Relaxed structures: P42/mnm ZnF2(100) on I-42d AgInTe2(110)

4 cells of ZnF2(100) on 1 of AgInTe2(110), with [012] along [1-11]; the film is strained by +1.3% and −1.9% in the plane and +0.6% along its normal. The learned potential PET-MAD placed the film on the substrate, for up to three pairs of terminations. DFT then relaxed up to 6 Å on each side of the interface, with the rest of the substrate held and the rest of the film rigid, and the same atoms of each slab alone.

The interface (10 Ag, 64 F, 10 In, 20 Te and 32 Zn atoms), relaxed in r2SCAN+rVV10:
136
Lattice="7.8335 0 0 -2.446 7.4418 0 0 0 56" pbc="T T F"
Te -1.247 6.55 7.293
Te 3.864 2.847 7.795
Ag 3.363 0.159 8.545
In 6.213 4.16 8.492
Ag -2.165 7.149 9.815
Te 0.016 2.611 10.123
In 2.587 3.719 10.116
Te 2.865 6.512 10.126
Te -1.173 6.496 12.349
In 3.917 0 12.368
Te 3.99 2.807 12.388
Ag -1.223 3.721 12.368
Te 0.073 2.807 14.646
In 0 0 14.665
Ag 2.694 3.721 14.665
Te 2.744 6.496 14.685
Te 3.967 2.775 16.942
Ag 3.917 0 16.962
In -1.223 3.721 16.962
Te -1.15 6.527 16.982
Te 2.767 6.527 19.239
Ag 0 0 19.259
Te 0.05 2.775 19.278
In 2.694 3.721 19.259
Te -1.173 6.496 21.536
In 3.917 0 21.556
Te 3.99 2.807 21.575
Ag -1.223 3.721 21.556
Te 0.073 2.807 23.833
In 0 0 23.852
Ag 2.694 3.721 23.852
Te 2.744 6.496 23.872
Te 3.932 2.691 26.119
In 6.542 3.671 26.134
Te -1.078 6.463 26.081
Ag 1.562 7.33 26.252
Ag 7.557 0.146 27.864
In 2.494 4.05 28.062
Te 0.019 2.847 28.449
Te 2.678 6.69 28.692
F 2.921 3.665 30.198
F 5.331 2.045 30.305
F 0.149 0.081 30.357
F 0.082 5.671 30.431
Zn 7.112 1.704 31.102
Zn 1.966 5.525 31.067
Zn 4.594 3.543 31.284
Zn -0.611 7.263 31.276
F 3.889 5.308 31.942
F 1.208 1.666 31.959
F 6.489 3.486 32.009
F 1.279 7.277 32.011
F 1.287 4.42 32.619
F 6.365 0.652 32.651
F 3.802 2.538 32.76
F -1.362 6.257 32.788
Zn 1.927 2.679 33.522
Zn -0.591 4.531 33.517
Zn 4.604 6.364 33.532
Zn 4.513 0.801 33.55
F 2.647 0.959 34.407
F 0.101 2.832 34.398
F 5.346 4.65 34.389
F 2.781 6.527 34.389
F 0.015 0.03 35.006
F 5.304 1.881 35.008
F 2.721 3.758 35
F 0.17 5.612 34.995
Zn 7.135 1.725 35.879
Zn 4.565 3.585 35.879
Zn 1.995 5.446 35.879
Zn -0.575 7.306 35.879
F 1.117 1.532 36.801
F 6.381 3.392 36.801
F 3.811 5.253 36.801
F 1.241 7.113 36.801
F 6.317 0.601 37.31
F 3.747 2.462 37.31
F 1.177 4.322 37.31
F -1.392 6.183 37.31
Zn 4.502 0.795 38.234
Zn 1.932 2.656 38.234
Zn -0.638 4.516 38.234
Zn 4.626 6.377 38.234
F 2.688 0.989 39.157
F 0.118 2.85 39.157
F 5.382 4.71 39.157
F 2.812 6.571 39.157
F 0.058 0.059 39.665
F 5.322 1.92 39.665
F 2.752 3.78 39.665
F 0.182 5.641 39.665
Zn 7.135 1.725 40.59
Zn 4.565 3.585 40.59
Zn 1.995 5.446 40.59
Zn -0.575 7.306 40.59
F 1.117 1.532 41.513
F 6.381 3.392 41.513
F 3.811 5.253 41.513
F 1.241 7.113 41.513
F 6.317 0.601 42.022
F 3.747 2.462 42.022
F 1.177 4.322 42.022
F -1.392 6.183 42.022
Zn 4.502 0.795 42.945
Zn 1.932 2.656 42.945
Zn -0.638 4.516 42.945
Zn 4.626 6.377 42.945
F 2.675 0.976 43.846
F 0.105 2.836 43.846
F 5.369 4.697 43.846
F 2.799 6.557 43.846
F 0.04 0.043 44.404
F 5.304 1.904 44.404
F 2.734 3.764 44.404
F 0.164 5.624 44.404
Zn 7.137 1.728 45.301
Zn 4.567 3.589 45.301
Zn 1.997 5.449 45.301
Zn -0.573 7.31 45.301
F 1.156 1.583 46.171
F 6.42 3.443 46.171
F 3.85 5.304 46.171
F 1.28 7.164 46.171
F 6.389 0.695 46.823
F 3.819 2.556 46.823
F 1.249 4.416 46.823
F -1.321 6.277 46.823
Zn 4.479 0.759 47.691
Zn 1.909 2.619 47.691
Zn -0.661 4.48 47.691
Zn 4.603 6.34 47.691
F 2.85 1.214 48.645
F 0.28 3.074 48.645
F 5.544 4.934 48.645
F 2.974 6.795 48.645

The strained slab of P42/mnm ZnF2(100) alone (64 F and 32 Zn atoms), relaxed in r2SCAN+rVV10:
96
Lattice="7.8335 0 0 -2.446 7.4418 0 0 0 32" pbc="T T F"
F 0.216 0.266 6.782
F 5.48 2.126 6.782
F 2.91 3.986 6.782
F 0.34 5.847 6.782
Zn 7.105 1.667 7.735
Zn 4.535 3.527 7.735
Zn 1.965 5.387 7.736
Zn -0.605 7.248 7.736
F 1.194 1.622 8.585
F 6.458 3.483 8.584
F 3.888 5.344 8.584
F 1.318 7.204 8.585
F 6.36 0.641 9.254
F 3.789 2.502 9.254
F 1.219 4.363 9.256
F -1.35 6.224 9.256
Zn 4.501 0.78 10.117
Zn 1.931 2.64 10.117
Zn -0.64 4.5 10.118
Zn 4.624 6.361 10.117
F 2.664 0.948 11.006
F 0.095 2.81 11.007
F 5.359 4.672 11.008
F 2.788 6.53 11.006
F 0.036 0.022 11.572
F 5.299 1.882 11.574
F 2.729 3.743 11.574
F 0.16 5.604 11.572
Zn 7.13 1.706 12.467
Zn 4.56 3.567 12.467
Zn 1.99 5.427 12.467
Zn -0.58 7.288 12.467
F 1.111 1.513 13.39
F 6.375 3.373 13.39
F 3.805 5.234 13.39
F 1.235 7.094 13.39
F 6.312 0.583 13.899
F 3.742 2.443 13.899
F 1.172 4.304 13.899
F -1.398 6.164 13.899
Zn 4.497 0.777 14.822
Zn 1.927 2.637 14.822
Zn -0.643 4.498 14.822
Zn 4.621 6.358 14.822
F 2.683 0.971 15.745
F 0.113 2.831 15.745
F 5.376 4.692 15.745
F 2.807 6.552 15.745
F 0.053 0.041 16.253
F 5.316 1.901 16.253
F 2.746 3.762 16.253
F 0.176 5.622 16.253
Zn 7.13 1.706 17.178
Zn 4.56 3.567 17.178
Zn 1.99 5.427 17.178
Zn -0.58 7.288 17.178
F 1.111 1.513 18.101
F 6.375 3.373 18.101
F 3.805 5.234 18.101
F 1.235 7.094 18.101
F 6.312 0.583 18.61
F 3.742 2.443 18.61
F 1.172 4.304 18.61
F -1.398 6.164 18.61
Zn 4.497 0.777 19.534
Zn 1.927 2.637 19.534
Zn -0.643 4.498 19.534
Zn 4.621 6.358 19.534
F 2.669 0.957 20.435
F 0.099 2.818 20.435
F 5.363 4.678 20.435
F 2.793 6.539 20.435
F 0.035 0.024 20.993
F 5.298 1.885 20.993
F 2.728 3.745 20.993
F 0.159 5.606 20.993
Zn 7.131 1.71 21.889
Zn 4.561 3.57 21.889
Zn 1.991 5.431 21.889
Zn -0.579 7.291 21.889
F 1.151 1.564 22.76
F 6.414 3.425 22.76
F 3.845 5.285 22.76
F 1.275 7.145 22.76
F 6.383 0.676 23.412
F 3.814 2.537 23.412
F 1.244 4.397 23.412
F -1.326 6.258 23.412
Zn 4.473 0.74 24.28
Zn 1.904 2.601 24.28
Zn -0.666 4.461 24.28
Zn 4.597 6.322 24.28
F 2.844 1.195 25.233
F 0.274 3.055 25.233
F 5.538 4.916 25.233
F 2.968 6.776 25.233
